Relaxed point defects in MoGe2 (Pnma)

Each is one defect in a periodic cell, named by the atoms that it adds and removes. Nearby atoms may have rearranged, and its site needn't be the most stable one. Unless it was free, the lattice is the bulk crystal's, which may come from another functional.

Ga in place of one Mo atom (GaGe32Mo15), relaxed in r2SCAN:
48
Lattice="-6.3488 -6.9235 0 6.3488 -6.9235 0 6.3488 0 8.5751" pbc="T T T"
Ge -2.32 -9.519 0.359
Ge 4.029 -9.521 0.359
Ge -2.329 -6.058 0.395
Ge 4.033 -6.058 0.364
Ge -0.496 -11.182 1.126
Ge 5.853 -7.857 1.126
Ge -0.392 -7.781 1.126
Ge -0.392 -4.335 1.126
Ga 1.385 -12.982 1.42
Mo 1.592 -9.516 1.459
Mo 1.595 -6.058 1.454
Mo 1.592 -2.6 1.459
Mo -1.579 -9.521 2.845
Mo 4.77 -9.519 2.845
Mo 4.711 -6.058 2.847
Mo -1.514 -6.058 2.851
Ge 2.839 -11.247 3.168
Ge 2.758 -7.797 3.17
Ge 2.758 -4.32 3.17
Ge 2.839 -0.869 3.168
Ge 0.863 -9.528 3.939
Ge 0.872 -6.058 3.94
Ge 7.194 -6.058 3.894
Ge 0.863 -2.589 3.939
Ge 5.488 -7.771 4.634
Ge 5.488 -4.345 4.634
Ge 5.514 -11.245 4.657
Ge -0.835 -7.795 4.657
Ge 3.607 -12.982 5.403
Ge 3.586 -9.523 5.42
Ge 3.583 -6.058 5.414
Ge 3.586 -2.593 5.42
Mo 7.949 -7.768 5.724
Mo 7.949 -4.348 5.724
Mo 1.598 -7.789 5.775
Mo 1.598 -4.328 5.775
Mo 4.772 -11.248 7.127
Mo 4.764 -7.776 7.117
Mo 4.764 -4.34 7.117
Mo 4.772 -0.868 7.127
Ge 0.346 -6.058 7.344
Ge 6.757 -9.49 7.442
Ge 6.757 -2.626 7.442
Ge 6.76 -6.058 7.453
Ge 2.352 -7.825 8.213
Ge 8.673 -7.783 8.209
Ge 2.352 -4.291 8.213
Ge 8.673 -4.333 8.209

Ga in place of one Ge atom (GaGe31Mo16), relaxed in r2SCAN:
48
Lattice="-6.3488 -6.9235 0 6.3488 -6.9235 0 6.3488 0 8.5751" pbc="T T T"
Ge -2.308 -9.52 0.349
Ge 4.041 -9.514 0.349
Ge -2.306 -6.055 0.343
Ge 4.037 -6.055 0.347
Ge -0.397 -11.261 1.143
Ge -0.402 -7.786 1.125
Ge 5.952 -7.773 1.143
Ge -0.402 -4.324 1.125
Mo 1.605 -12.979 1.441
Mo 1.591 -9.517 1.472
Mo 1.59 -6.055 1.473
Mo 1.591 -2.593 1.472
Mo -1.587 -9.514 2.822
Mo 4.762 -9.519 2.822
Mo -1.58 -6.055 2.818
Mo 4.742 -6.055 2.817
Ge 2.753 -11.262 3.168
Ge 2.769 -7.789 3.168
Ge 2.769 -4.321 3.169
Ge 2.753 -0.848 3.168
Ge 0.857 -9.518 3.946
Ge 0.859 -6.055 3.944
Ga 7.233 -6.055 3.93
Ge 0.857 -2.593 3.946
Ge 5.489 -11.251 4.636
Ge -0.86 -7.783 4.636
Ge 5.524 -7.759 4.629
Ge 5.524 -4.351 4.629
Ge 3.557 -12.979 5.413
Ge 3.595 -9.505 5.409
Ge 3.587 -6.055 5.41
Ge 3.595 -2.606 5.409
Mo 1.588 -7.782 5.758
Mo 7.945 -7.811 5.776
Mo 1.589 -4.328 5.758
Mo 7.945 -4.299 5.776
Mo 4.764 -11.249 7.107
Mo 4.77 -7.788 7.106
Mo 4.77 -4.323 7.106
Mo 4.764 -0.861 7.107
Ge 6.769 -6.055 7.431
Ge 6.761 -9.524 7.457
Ge 0.409 -6.055 7.459
Ge 6.761 -2.587 7.457
Ge 2.328 -7.789 8.225
Ge 8.671 -7.787 8.235
Ge 2.328 -4.322 8.225
Ge 8.671 -4.323 8.235

Sb in place of one Mo atom (Ge32Mo15Sb), relaxed in r2SCAN:
48
Lattice="-6.3488 -6.9235 0 6.3488 -6.9235 0 6.3488 0 8.5751" pbc="T T T"
Ge -2.339 -9.498 0.361
Ge 4.01 -9.542 0.361
Ge -2.301 -6.058 0.363
Ge 4.041 -6.058 0.369
Ge -0.558 -11.116 1.113
Ge 5.79 -7.924 1.113
Ge -0.384 -7.783 1.127
Ge -0.384 -4.333 1.127
Mo 1.594 -9.529 1.446
Mo 1.594 -2.587 1.446
Sb 1.35 -12.982 1.458
Mo 1.603 -6.058 1.454
Mo -1.579 -9.511 2.852
Mo 4.77 -9.529 2.852
Mo -1.519 -6.058 2.851
Mo 4.721 -6.058 2.864
Ge 2.869 -11.212 3.229
Ge 2.757 -7.802 3.17
Ge 2.757 -4.315 3.17
Ge 2.869 -0.904 3.229
Ge 0.863 -9.529 3.927
Ge 0.87 -6.058 3.92
Ge 0.863 -2.587 3.927
Ge 7.113 -6.058 4.061
Ge 5.523 -11.249 4.662
Ge -0.826 -7.791 4.662
Ge 5.468 -7.81 4.651
Ge 5.468 -4.306 4.651
Ge 3.612 -12.982 5.415
Ge 3.595 -9.533 5.425
Ge 3.592 -6.058 5.415
Ge 3.595 -2.583 5.425
Mo 1.605 -7.799 5.735
Mo 7.956 -7.781 5.73
Mo 1.605 -4.317 5.735
Mo 7.956 -4.335 5.73
Mo 4.774 -11.239 7.137
Mo 4.783 -7.799 7.117
Mo 4.783 -4.318 7.117
Mo 4.774 -0.877 7.137
Ge 0.329 -6.058 7.219
Ge 6.767 -9.493 7.442
Ge 6.767 -2.623 7.442
Ge 6.764 -6.058 7.454
Ge 2.382 -7.848 8.141
Ge 2.382 -4.268 8.141
Ge 8.675 -7.782 8.213
Ge 8.675 -4.334 8.213

Sb in place of one Ge atom (Ge31Mo16Sb), relaxed in r2SCAN:
48
Lattice="-6.3488 -6.9235 0 6.3488 -6.9235 0 6.3488 0 8.5751" pbc="T T T"
Ge 4.042 -6.055 0.348
Ge -2.295 -9.498 0.364
Ge 4.053 -9.536 0.364
Ge -2.341 -6.055 0.36
Ge -0.399 -11.252 1.129
Ge 5.95 -7.782 1.129
Ge -0.404 -7.806 1.183
Ge -0.404 -4.304 1.184
Mo 1.586 -12.979 1.462
Mo 1.588 -9.519 1.462
Mo 1.598 -6.055 1.46
Mo 1.588 -2.592 1.462
Mo -1.586 -9.521 2.833
Mo 4.763 -9.513 2.833
Mo -1.586 -6.055 2.829
Mo 4.765 -6.055 2.83
Ge 2.773 -11.246 3.156
Ge 2.776 -7.785 3.161
Ge 2.776 -4.326 3.161
Ge 2.773 -0.865 3.156
Ge 0.861 -9.511 3.934
Ge 0.861 -6.055 3.939
Ge 7.216 -6.055 3.934
Ge 0.861 -2.599 3.934
Ge 5.497 -11.247 4.64
Ge -0.852 -7.787 4.64
Ge 5.495 -7.788 4.633
Ge 5.495 -4.323 4.633
Ge 3.596 -12.979 5.41
Ge 3.586 -9.514 5.4
Ge 3.565 -6.055 5.405
Ge 3.586 -2.597 5.4
Mo 1.591 -7.788 5.746
Mo 7.963 -7.809 5.731
Mo 1.591 -4.323 5.746
Mo 7.963 -4.3 5.731
Mo 4.769 -11.243 7.114
Mo 4.729 -7.81 7.107
Mo 4.729 -4.3 7.107
Mo 4.769 -0.868 7.114
Ge 6.753 -9.526 7.449
Ge 0.405 -6.055 7.443
Ge 6.753 -2.584 7.449
Sb 6.754 -6.055 7.463
Ge 2.308 -7.788 8.226
Ge 8.727 -7.839 8.236
Ge 2.308 -4.322 8.225
Ge 8.727 -4.272 8.236

As in place of one Mo atom (AsGe32Mo15), relaxed in r2SCAN:
48
Lattice="-6.3488 -6.9235 0 6.3488 -6.9235 0 6.3488 0 8.5751" pbc="T T T"
Ge -2.348 -9.506 0.37
Ge 4.076 -9.5 0.388
Ge -2.293 -6.052 0.398
Ge 4.05 -6.086 0.378
Ge -0.601 -11.178 1.141
Ge -0.386 -7.808 1.148
Ge -0.383 -4.341 1.145
As 1.492 -12.493 1.153
Ge 5.927 -7.837 1.208
Mo 1.594 -9.559 1.46
Mo 1.601 -6.07 1.466
Mo 1.591 -2.612 1.469
Mo -1.582 -9.519 2.86
Mo 4.761 -9.538 2.863
Mo -1.515 -6.08 2.861
Mo 4.717 -6.088 2.87
Ge 2.756 -7.819 3.178
Ge 2.759 -4.324 3.172
Ge 2.785 -0.827 3.158
Ge 2.872 -11.276 3.254
Ge 0.858 -9.542 3.95
Ge 0.875 -6.074 3.935
Ge 7.2 -6.129 3.875
Ge 0.867 -2.582 3.939
Ge 5.508 -4.374 4.643
Ge 5.517 -11.261 4.661
Ge -0.831 -7.8 4.676
Ge 5.489 -7.796 4.671
Ge 3.6 -13.019 5.442
Ge 3.578 -9.538 5.441
Ge 3.587 -6.068 5.419
Ge 3.604 -2.575 5.392
Mo 7.946 -4.377 5.725
Mo 1.606 -4.308 5.698
Mo 1.602 -7.794 5.786
Mo 7.942 -7.796 5.775
Mo 4.757 -11.252 7.132
Mo 4.74 -7.797 7.141
Mo 4.79 -4.335 7.12
Mo 4.807 -0.871 7.162
Ge 0.363 -6.012 7.279
Ge 6.739 -9.499 7.445
Ge 6.773 -2.643 7.447
Ge 6.755 -6.074 7.461
Ge 2.415 -4.169 8.043
Ge 2.314 -7.837 8.245
Ge 8.671 -7.799 8.236
Ge 8.674 -4.356 8.214

As in place of one Ge atom (AsGe31Mo16), relaxed in r2SCAN:
48
Lattice="-6.3488 -6.9235 0 6.3488 -6.9235 0 6.3488 0 8.5751" pbc="T T T"
Ge 4.035 -6.055 0.345
Ge -2.3 -9.504 0.354
Ge 4.049 -9.53 0.354
Ge -2.318 -6.055 0.36
Ge -0.398 -11.251 1.128
Ge 5.951 -7.783 1.128
Ge -0.411 -7.805 1.16
Ge -0.411 -4.306 1.16
Mo 1.573 -6.055 1.43
Mo 1.593 -12.979 1.46
Mo 1.59 -9.518 1.46
Mo 1.59 -2.592 1.46
Mo -1.587 -9.52 2.834
Mo 4.762 -9.514 2.834
Mo -1.583 -6.055 2.83
Mo 4.758 -6.055 2.823
Ge 2.774 -11.247 3.161
Ge 2.771 -7.783 3.154
Ge 2.771 -4.327 3.154
Ge 2.774 -0.863 3.161
Ge 0.864 -9.521 3.942
Ge 0.863 -6.055 3.93
Ge 7.206 -6.055 3.931
Ge 0.864 -2.589 3.942
Ge 5.498 -11.245 4.64
Ge -0.851 -7.789 4.64
Ge 5.491 -7.784 4.634
Ge 5.491 -4.327 4.634
Ge 3.591 -12.979 5.413
Ge 3.581 -9.516 5.418
Ge 3.577 -6.055 5.407
Ge 3.581 -2.594 5.418
Mo 1.595 -7.787 5.746
Mo 1.595 -4.324 5.746
Mo 7.933 -7.774 5.761
Mo 7.933 -4.336 5.761
Mo 4.769 -11.244 7.116
Mo 4.783 -7.772 7.118
Mo 4.783 -4.339 7.118
Mo 4.769 -0.866 7.116
Ge 0.408 -6.055 7.445
Ge 6.757 -9.523 7.452
As 6.762 -6.055 7.45
Ge 6.757 -2.587 7.452
Ge 2.322 -7.785 8.223
Ge 8.697 -7.814 8.231
Ge 2.322 -4.325 8.223
Ge 8.697 -4.296 8.231

Rh in place of one Mo atom (Ge32Mo15Rh), relaxed in r2SCAN:
48
Lattice="-6.3488 -6.9235 0 6.3488 -6.9235 0 6.3488 0 8.5751" pbc="T T T"
Ge -2.323 -9.526 0.358
Ge 4.026 -9.514 0.358
Ge -2.302 -6.058 0.372
Ge 4.053 -6.058 0.361
Ge -0.393 -11.242 1.142
Ge -0.405 -7.785 1.13
Ge 5.956 -7.797 1.142
Ge -0.405 -4.331 1.13
Rh 1.635 -12.982 1.452
Mo 1.579 -9.487 1.461
Mo 1.587 -6.058 1.452
Mo 1.579 -2.629 1.461
Mo -1.588 -9.521 2.833
Mo 4.761 -9.519 2.833
Mo -1.573 -6.058 2.848
Mo 4.753 -6.058 2.839
Ge 2.786 -11.24 3.156
Ge 2.766 -7.782 3.163
Ge 2.766 -4.334 3.163
Ge 2.786 -0.877 3.156
Ge 0.861 -9.524 3.936
Ge 0.861 -6.058 3.931
Ge 7.195 -6.058 3.903
Ge 0.861 -2.592 3.936
Ge 5.499 -11.246 4.647
Ge -0.85 -7.794 4.647
Ge 5.483 -7.788 4.642
Ge 5.483 -4.328 4.642
Ge 3.588 -12.982 5.4
Ge 3.573 -9.53 5.425
Ge 3.575 -6.058 5.414
Ge 3.573 -2.586 5.425
Mo 7.939 -7.768 5.728
Mo 7.939 -4.348 5.728
Mo 1.593 -7.787 5.757
Mo 1.593 -4.329 5.757
Mo 4.784 -11.255 7.13
Mo 4.731 -7.775 7.126
Mo 4.731 -4.341 7.126
Mo 4.784 -0.861 7.13
Ge 0.38 -6.058 7.316
Ge 6.746 -9.49 7.445
Ge 6.743 -6.058 7.444
Ge 6.746 -2.626 7.445
Ge 2.287 -7.801 8.243
Ge 8.672 -7.777 8.213
Ge 2.287 -4.316 8.243
Ge 8.672 -4.339 8.213

Rh in place of one Ge atom (Ge31Mo16Rh), relaxed in r2SCAN:
48
Lattice="-6.3488 -6.9235 0 6.3488 -6.9235 0 6.3488 0 8.5751" pbc="T T T"
Ge -2.332 -9.519 0.348
Ge 4.016 -9.521 0.348
Ge -2.332 -6.058 0.34
Ge 4.021 -6.058 0.354
Ge -0.417 -11.243 1.15
Ge -0.423 -7.784 1.106
Ge 5.932 -7.797 1.15
Ge -0.423 -4.333 1.106
Mo 1.563 -12.982 1.503
Mo 1.572 -9.502 1.463
Mo 1.574 -6.058 1.461
Mo 1.572 -2.614 1.463
Mo -1.594 -9.52 2.814
Mo 4.755 -9.52 2.814
Mo -1.607 -6.058 2.816
Mo 4.798 -6.058 2.818
Ge 2.745 -11.225 3.118
Ge 2.745 -0.891 3.118
Ge 2.788 -7.768 3.153
Ge 2.788 -4.348 3.153
Ge 0.832 -9.447 3.918
Ge 0.844 -6.058 3.932
Ge 0.832 -2.669 3.918
Rh 7.463 -6.058 4.232
Ge 5.459 -11.268 4.64
Ge -0.89 -7.772 4.64
Ge 5.597 -7.726 4.615
Ge 5.597 -4.39 4.615
Ge 3.518 -12.982 5.417
Ge 3.616 -9.45 5.373
Ge 3.597 -6.058 5.401
Ge 3.616 -2.666 5.373
Mo 7.951 -7.993 5.775
Mo 1.58 -7.758 5.753
Mo 1.58 -4.359 5.753
Mo 7.951 -4.123 5.775
Mo 4.727 -11.25 7.106
Mo 4.755 -7.792 7.106
Mo 4.755 -4.324 7.106
Mo 4.727 -0.866 7.106
Ge 6.751 -6.058 7.348
Ge 6.739 -9.555 7.463
Ge 0.396 -6.058 7.455
Ge 6.739 -2.561 7.463
Ge 2.303 -7.782 8.235
Ge 8.646 -7.79 8.227
Ge 2.303 -4.334 8.235
Ge 8.646 -4.326 8.227

Bi in place of one Mo atom (BiGe32Mo15), relaxed in r2SCAN:
48
Lattice="-6.3488 -6.9235 0 6.3488 -6.9235 0 6.3488 0 8.5751" pbc="T T T"
Ge -2.276 -6.055 0.341
Ge -2.338 -9.486 0.359
Ge 4.01 -9.548 0.359
Ge 4.05 -6.055 0.37
Ge -0.572 -11.092 1.098
Ge 5.777 -7.943 1.098
Ge -0.376 -7.78 1.129
Ge -0.376 -4.33 1.129
Mo 1.598 -9.529 1.443
Mo 1.598 -2.582 1.443
Bi 1.373 -12.98 1.511
Mo 1.61 -6.055 1.453
Mo -1.574 -9.507 2.853
Mo 4.775 -9.527 2.853
Mo -1.519 -6.055 2.853
Mo 4.724 -6.055 2.868
Ge 2.762 -7.799 3.168
Ge 2.762 -4.312 3.168
Ge 2.885 -11.185 3.272
Ge 2.885 -0.926 3.272
Ge 0.865 -9.529 3.924
Ge 0.872 -6.055 3.911
Ge 0.865 -2.581 3.924
Ge 7.095 -6.055 4.135
Ge 5.529 -11.248 4.66
Ge -0.819 -7.786 4.66
Ge 5.466 -7.817 4.653
Ge 5.466 -4.293 4.653
Ge 3.612 -12.979 5.416
Ge 3.602 -9.528 5.432
Ge 3.596 -6.055 5.413
Ge 3.601 -2.582 5.433
Mo 1.61 -7.797 5.723
Mo 7.963 -7.789 5.746
Mo 1.61 -4.313 5.723
Mo 7.963 -4.321 5.746
Mo 4.776 -11.235 7.134
Mo 4.796 -7.797 7.114
Mo 4.796 -4.314 7.114
Mo 4.776 -0.876 7.134
Ge 0.328 -6.055 7.178
Ge 6.773 -9.493 7.444
Ge 6.773 -2.617 7.444
Ge 6.776 -6.055 7.463
Ge 2.393 -7.846 8.118
Ge 2.393 -4.265 8.119
Ge 8.683 -7.781 8.218
Ge 8.683 -4.33 8.218

Bi in place of one Ge atom (BiGe31Mo16), relaxed in r2SCAN:
48
Lattice="-6.3488 -6.9235 0 6.3488 -6.9235 0 6.3488 0 8.5751" pbc="T T T"
Ge 4.041 -6.055 0.35
Ge -2.292 -9.497 0.372
Ge 4.057 -9.537 0.372
Ge -2.352 -6.055 0.36
Ge -0.399 -11.253 1.129
Ge 5.949 -7.781 1.129
Ge -0.405 -7.811 1.205
Ge -0.405 -4.299 1.205
Mo 1.584 -12.979 1.463
Mo 1.587 -9.518 1.463
Mo 1.609 -6.055 1.478
Mo 1.587 -2.593 1.463
Mo -1.585 -9.523 2.835
Mo 4.764 -9.511 2.835
Mo -1.587 -6.055 2.829
Mo 4.768 -6.055 2.833
Ge 2.774 -11.242 3.154
Ge 2.778 -7.783 3.164
Ge 2.778 -4.328 3.163
Ge 2.774 -0.868 3.154
Ge 0.862 -9.506 3.93
Ge 0.862 -6.055 3.945
Ge 7.222 -6.055 3.935
Ge 0.862 -2.605 3.93
Ge 5.498 -11.248 4.641
Ge -0.851 -7.786 4.641
Ge 5.499 -7.789 4.633
Ge 5.499 -4.321 4.633
Ge 3.6 -12.979 5.409
Ge 3.589 -9.512 5.39
Ge 3.559 -6.055 5.406
Ge 3.589 -2.599 5.39
Mo 1.588 -7.788 5.746
Mo 7.982 -7.833 5.711
Mo 1.588 -4.322 5.746
Mo 7.982 -4.277 5.711
Mo 4.77 -11.243 7.115
Mo 4.698 -7.833 7.101
Mo 4.698 -4.277 7.101
Mo 4.77 -0.868 7.115
Ge 6.749 -9.527 7.445
Ge 0.404 -6.055 7.442
Bi 6.744 -6.055 7.444
Ge 6.749 -2.583 7.445
Ge 8.741 -7.854 8.239
Ge 2.301 -7.791 8.227
Ge 2.301 -4.319 8.227
Ge 8.741 -4.257 8.239

Al in place of one Mo atom (AlGe32Mo15), relaxed in r2SCAN:
48
Lattice="-6.3488 -6.9235 0 6.3488 -6.9235 0 6.3488 0 8.5751" pbc="T T T"
Ge -2.316 -9.514 0.357
Ge 4.034 -9.519 0.357
Ge -2.334 -6.055 0.387
Ge 4.031 -6.055 0.357
Ge -0.476 -11.201 1.125
Ge -0.393 -7.781 1.127
Ge 5.872 -7.834 1.127
Ge -0.393 -4.329 1.127
Al 1.502 -12.978 1.452
Mo 1.594 -9.532 1.464
Mo 1.596 -6.055 1.456
Mo 1.594 -2.578 1.465
Mo -1.577 -9.519 2.841
Mo 4.771 -9.516 2.841
Mo -1.526 -6.055 2.845
Mo 4.731 -6.056 2.833
Ge 2.826 -11.246 3.187
Ge 2.763 -7.794 3.17
Ge 2.763 -4.317 3.169
Ge 2.826 -0.865 3.186
Ge 0.863 -9.524 3.942
Ge 0.868 -6.055 3.936
Ge 7.212 -6.055 3.9
Ge 0.863 -2.586 3.942
Ge 5.497 -7.765 4.634
Ge 5.497 -4.346 4.634
Ge 5.512 -11.245 4.655
Ge -0.837 -7.789 4.654
Ge 3.606 -12.979 5.412
Ge 3.59 -9.515 5.422
Ge 3.585 -6.055 5.41
Ge 3.59 -2.595 5.421
Mo 7.951 -7.769 5.736
Mo 7.951 -4.341 5.736
Mo 1.599 -7.788 5.761
Mo 1.599 -4.324 5.762
Mo 4.775 -11.247 7.126
Mo 4.768 -7.774 7.116
Mo 4.768 -4.336 7.116
Mo 4.776 -0.863 7.126
Ge 6.76 -9.496 7.442
Ge 0.382 -6.055 7.406
Ge 6.76 -2.615 7.442
Ge 6.763 -6.055 7.454
Ge 2.344 -7.807 8.203
Ge 8.673 -7.787 8.214
Ge 2.346 -4.301 8.203
Ge 8.674 -4.322 8.214

Al in place of one Ge atom (AlGe31Mo16), relaxed in r2SCAN:
48
Lattice="-6.3488 -6.9235 0 6.3488 -6.9235 0 6.3488 0 8.5751" pbc="T T T"
Ge -2.325 -9.532 0.343
Ge 4.024 -9.502 0.344
Ge -2.293 -6.055 0.332
Ge 4.043 -6.055 0.354
Ge -0.399 -11.246 1.128
Ge -0.384 -7.771 1.101
Ge 5.95 -7.788 1.128
Ge -0.384 -4.34 1.101
Mo 1.591 -12.979 1.472
Mo 1.594 -9.517 1.474
Mo 1.611 -6.055 1.5
Mo 1.594 -2.593 1.474
Mo -1.579 -9.514 2.813
Mo 4.77 -9.52 2.813
Mo -1.582 -6.055 2.817
Mo 4.774 -6.055 2.827
Ge 2.776 -11.251 3.162
Ge 2.781 -7.791 3.172
Ge 2.782 -4.319 3.172
Ge 2.776 -0.859 3.162
Ge 0.86 -9.513 3.942
Ge 0.861 -2.597 3.942
Ge 0.863 -6.055 3.952
Ge 7.22 -6.055 3.955
Ge 5.494 -11.251 4.633
Ge -0.854 -7.782 4.633
Ge 5.502 -7.787 4.642
Ge 5.502 -4.323 4.642
Ge 3.574 -12.979 5.422
Ge 3.585 -9.52 5.409
Ge 3.589 -6.055 5.423
Ge 3.585 -2.59 5.408
Mo 7.951 -7.796 5.749
Mo 7.951 -4.314 5.749
Mo 1.59 -7.786 5.762
Mo 1.59 -4.324 5.762
Mo 4.768 -11.252 7.106
Mo 4.743 -7.807 7.1
Mo 4.743 -4.303 7.1
Mo 4.768 -0.859 7.106
Ge 6.759 -9.505 7.447
Ge 6.76 -2.605 7.447
Ge 0.412 -6.055 7.456
Al 6.742 -6.055 7.498
Ge 2.323 -7.785 8.234
Ge 8.648 -7.758 8.224
Ge 8.648 -4.353 8.224
Ge 2.323 -4.326 8.235

Mg in place of one Mo atom (Ge32MgMo15), relaxed in r2SCAN:
48
Lattice="-6.3488 -6.9235 0 6.3488 -6.9235 0 6.3488 0 8.5751" pbc="T T T"
Ge -2.323 -9.509 0.351
Ge 4.026 -9.53 0.351
Ge -2.329 -6.058 0.362
Ge 4.032 -6.058 0.351
Ge -0.487 -11.19 1.116
Ge -0.4 -7.782 1.124
Ge 5.862 -7.85 1.116
Ge -0.4 -4.334 1.124
Mg 1.523 -12.982 1.502
Mo 1.585 -9.538 1.459
Mo 1.594 -6.058 1.451
Mo 1.585 -2.578 1.459
Mo -1.585 -9.519 2.838
Mo 4.764 -9.521 2.838
Mo -1.544 -6.058 2.84
Mo 4.74 -6.058 2.824
Ge 2.814 -11.238 3.219
Ge 2.762 -7.796 3.16
Ge 2.762 -4.32 3.16
Ge 2.814 -0.878 3.219
Ge 0.855 -9.53 3.938
Ge 0.86 -6.058 3.92
Ge 0.855 -2.586 3.938
Ge 7.205 -6.058 3.961
Ge 5.506 -11.251 4.646
Ge -0.843 -7.789 4.646
Ge 5.493 -7.769 4.636
Ge 5.493 -4.347 4.636
Ge 3.594 -12.982 5.415
Ge 3.585 -9.521 5.423
Ge 3.58 -6.058 5.403
Ge 3.585 -2.595 5.423
Mo 1.595 -7.79 5.741
Mo 1.595 -4.327 5.741
Mo 7.945 -7.781 5.757
Mo 7.945 -4.335 5.757
Mo 4.772 -11.25 7.12
Mo 4.764 -7.773 7.11
Mo 4.764 -4.343 7.11
Mo 4.772 -0.867 7.12
Ge 0.383 -6.058 7.346
Ge 6.755 -9.501 7.44
Ge 6.755 -2.616 7.44
Ge 6.762 -6.058 7.463
Ge 2.331 -7.799 8.187
Ge 8.672 -7.794 8.218
Ge 2.331 -4.318 8.187
Ge 8.672 -4.322 8.218

Mg in place of one Ge atom (Ge31MgMo16), relaxed in r2SCAN:
48
Lattice="-6.3488 -6.9235 0 6.3488 -6.9235 0 6.3488 0 8.5751" pbc="T T T"
Ge -2.338 -9.547 0.348
Ge 4.011 -9.487 0.349
Ge -2.281 -6.055 0.318
Ge 4.044 -6.055 0.362
Ge -0.401 -11.247 1.127
Ge -0.388 -7.776 1.108
Ge 5.948 -7.786 1.127
Ge -0.388 -4.334 1.108
Mo 1.593 -12.979 1.474
Mo 1.595 -9.517 1.481
Mo 1.632 -6.055 1.53
Mo 1.595 -2.593 1.481
Mo -1.574 -9.515 2.81
Mo 4.775 -9.519 2.81
Mo -1.582 -6.055 2.816
Mo 4.784 -6.055 2.834
Ge 2.774 -11.251 3.159
Ge 2.784 -7.792 3.179
Ge 2.784 -4.318 3.179
Ge 2.774 -0.859 3.159
Ge 0.859 -9.505 3.937
Ge 0.86 -2.605 3.937
Ge 0.863 -6.055 3.958
Ge 7.234 -6.055 3.966
Ge 5.497 -11.256 4.635
Ge -0.852 -7.778 4.635
Ge 5.513 -7.786 4.655
Ge 5.513 -4.324 4.655
Ge 3.572 -12.979 5.427
Ge 3.593 -9.522 5.392
Ge 3.593 -6.055 5.43
Ge 3.594 -2.588 5.392
Mo 7.981 -7.829 5.723
Mo 7.981 -4.281 5.723
Mo 1.586 -7.785 5.767
Mo 1.586 -4.325 5.767
Mo 4.771 -11.255 7.105
Mo 4.693 -7.85 7.088
Mo 4.693 -4.261 7.089
Mo 4.771 -0.856 7.105
Ge 6.762 -9.488 7.441
Ge 6.762 -2.622 7.441
Ge 0.419 -6.055 7.461
Mg 6.711 -6.055 7.492
Ge 2.318 -7.787 8.238
Ge 8.645 -7.748 8.218
Ge 8.645 -4.363 8.218
Ge 2.318 -4.323 8.238

Ag in place of one Mo atom (AgGe32Mo15), relaxed in r2SCAN:
48
Lattice="-6.3488 -6.9235 0 6.3488 -6.9235 0 6.3488 0 8.5751" pbc="T T T"
Ge -2.326 -9.507 0.363
Ge 4.022 -9.526 0.364
Ge -2.297 -6.056 0.374
Ge 4.054 -6.055 0.36
Ge -0.468 -11.168 1.12
Ge 5.88 -7.865 1.12
Ge -0.388 -7.78 1.132
Ge -0.387 -4.33 1.132
Ag 1.454 -12.982 1.448
Mo 1.591 -9.495 1.459
Mo 1.607 -6.055 1.451
Mo 1.591 -2.615 1.46
Mo -1.574 -9.517 2.846
Mo 4.776 -9.517 2.846
Mo 4.763 -6.055 2.835
Mo -1.529 -6.055 2.862
Ge 2.816 -11.239 3.192
Ge 2.779 -7.785 3.163
Ge 2.778 -4.325 3.163
Ge 2.817 -0.872 3.195
Ge 0.869 -9.524 3.937
Ge 0.876 -6.055 3.922
Ge 0.869 -2.587 3.937
Ge 7.197 -6.055 3.979
Ge 5.494 -7.781 4.648
Ge 5.493 -4.329 4.649
Ge 5.517 -11.243 4.653
Ge -0.832 -7.791 4.653
Ge 3.604 -12.979 5.408
Ge 3.589 -9.529 5.425
Ge 3.589 -6.055 5.41
Ge 3.588 -2.581 5.425
Mo 7.95 -7.774 5.747
Mo 7.95 -4.335 5.748
Mo 1.609 -7.788 5.752
Mo 1.609 -4.323 5.753
Mo 4.785 -11.242 7.132
Mo 4.75 -7.769 7.126
Mo 4.75 -4.341 7.126
Mo 4.785 -0.868 7.132
Ge 0.354 -6.055 7.232
Ge 6.755 -9.481 7.448
Ge 6.755 -2.629 7.448
Ge 6.759 -6.055 7.465
Ge 2.316 -7.806 8.211
Ge 8.683 -7.78 8.214
Ge 2.315 -4.305 8.212
Ge 8.683 -4.33 8.215

Ag in place of one Ge atom (AgGe31Mo16, net moment 0.8 μB), relaxed in r2SCAN:
48
Lattice="-6.3488 -6.9235 0 6.3488 -6.9235 0 6.3488 0 8.5751" pbc="T T T"
Ge -2.272 -6.055 0.328
Ge -2.34 -9.555 0.357
Ge 4.008 -9.479 0.357
Ge 4.03 -6.055 0.357
Ge -0.404 -11.254 1.132
Ge -0.416 -7.807 1.128
Ge 5.944 -7.78 1.132
Ge -0.416 -4.303 1.128
Mo 1.59 -12.979 1.48
Mo 1.589 -9.516 1.475
Mo 1.603 -6.055 1.501
Mo 1.589 -2.594 1.475
Mo -1.575 -9.528 2.821
Mo 4.774 -9.506 2.821
Mo -1.586 -6.055 2.822
Mo 4.781 -6.055 2.839
Ge 2.775 -11.241 3.159
Ge 2.78 -7.783 3.173
Ge 2.781 -4.327 3.173
Ge 2.775 -0.869 3.159
Ge 0.863 -9.502 3.933
Ge 0.863 -2.609 3.934
Ge 0.861 -6.055 3.951
Ge 7.243 -6.055 3.975
Ge 5.499 -11.252 4.639
Ge -0.85 -7.782 4.639
Ge 5.524 -7.782 4.667
Ge 5.524 -4.329 4.667
Ge 3.581 -12.979 5.423
Ge 3.605 -9.51 5.391
Ge 3.6 -6.055 5.435
Ge 3.604 -2.6 5.391
Mo 8.004 -7.861 5.715
Mo 8.004 -4.249 5.715
Mo 1.591 -7.779 5.766
Mo 1.591 -4.331 5.766
Mo 4.768 -11.255 7.108
Mo 4.695 -7.854 7.11
Mo 4.695 -4.256 7.11
Mo 4.768 -0.855 7.108
Ge 6.764 -9.51 7.437
Ag 6.732 -6.055 7.4
Ge 6.764 -2.601 7.437
Ge 0.416 -6.055 7.462
Ge 2.32 -7.785 8.243
Ge 8.632 -7.762 8.206
Ge 2.32 -4.326 8.243
Ge 8.632 -4.348 8.205
